Relaxed structures from a DFT study of the gas-phase insertion Co(tmeda)Cl2 + SiH2 → Co(SiH2Cl)(tmeda)Cl; tmeda: tetramethylethylenediamine

They can include metastable forms and fragments. Learned potentials proposed many of the starting structures.

A free molecule (6 C, 2 Cl, 1 Co, 18 H, 2 N and 1 Si atoms, quartet), relaxed in ωB97X-D3(BJ):
30
pbc="F F F"
Co -0.05 1.016 0.852
C 1.188 1.488 -1.854
H 2.106 1.091 -1.402
H 1.133 2.566 -1.65
H 1.22 1.332 -2.949
N 0.014 0.825 -1.262
C -1.214 1.376 -1.859
H -2.105 0.95 -1.383
H -1.241 1.178 -2.947
H -1.245 2.458 -1.679
C 0.102 -0.64 -1.43
H -0.077 -0.926 -2.484
H 1.131 -0.938 -1.177
C -0.888 -1.36 -0.521
H -1.913 -1.053 -0.765
H -0.828 -2.451 -0.688
N -0.645 -1.035 0.901
C -1.869 -1.209 1.7
H -2.22 -2.257 1.664
H -1.659 -0.935 2.743
H -2.651 -0.534 1.33
C 0.438 -1.866 1.457
H 0.148 -2.933 1.459
H 1.359 -1.737 0.876
H 0.648 -1.546 2.487
Cl -1.788 2.273 1.405
Si 2.155 1.31 1.747
H 2.839 2.63 1.591
H 2.435 0.922 3.165
Cl 3.477 0.005 0.674

A free molecule (6 C, 2 Cl, 1 Co, 18 H, 2 N and 1 Si atoms, doublet), relaxed in ωB97X-D3(BJ):
30
pbc="F F F"
Co 0.717 -0.847 0.181
C 1.502 1.958 0.516
H 1.208 3.017 0.64
H 2.21 1.683 1.305
H 1.987 1.83 -0.462
N 0.313 1.083 0.591
C -0.267 1.166 1.948
H 0.492 0.859 2.677
H -1.131 0.493 2.033
H -0.595 2.199 2.168
C -0.667 1.538 -0.425
H -0.109 1.768 -1.343
H -1.156 2.473 -0.099
C -1.69 0.455 -0.701
H -2.391 0.772 -1.495
H -2.289 0.263 0.2
N -0.996 -0.794 -1.06
C -0.551 -0.785 -2.462
H 0.016 -1.705 -2.654
H 0.114 0.07 -2.648
H -1.414 -0.724 -3.152
C -1.871 -1.955 -0.832
H -1.323 -2.87 -1.085
H -2.791 -1.884 -1.443
H -2.149 -2.004 0.231
Cl 1.297 -2.861 -0.476
Si 2.477 -1.317 1.536
H 3.789 -1.458 0.849
H 2.278 -2.523 2.381
Cl 2.987 0.099 3.081

An intermediate (6 C, 2 Cl, 1 Co, 18 H, 2 N and 1 Si atoms, quartet), relaxed in ωB97X-D3(BJ):
30
pbc="F F F"
Co -1.286 -0.142 0.356
C 1.19 -0.267 2.122
H 0.529 -0.211 2.994
H 1.241 -1.319 1.808
H 2.201 0.086 2.399
N 0.628 0.551 1.034
C 0.434 1.937 1.501
H 1.39 2.36 1.861
H -0.303 1.943 2.314
H 0.033 2.555 0.689
C 1.515 0.519 -0.152
H 2.287 1.304 -0.078
H 2.043 -0.444 -0.159
C 0.725 0.687 -1.443
H 1.413 0.665 -2.309
H 0.208 1.658 -1.446
N -0.312 -0.355 -1.57
C 0.273 -1.689 -1.778
H 0.921 -1.698 -2.675
H -0.536 -2.417 -1.912
H 0.857 -2.007 -0.906
C -1.216 -0.042 -2.689
H -2.023 -0.787 -2.72
H -0.669 -0.061 -3.65
H -1.669 0.944 -2.528
Cl -1.677 -2.412 0.8
Cl -2.576 1.626 -0.121
Si -2.512 -1.345 2.685
H -1.223 -1.631 3.451
H -1.888 -0.009 2.12
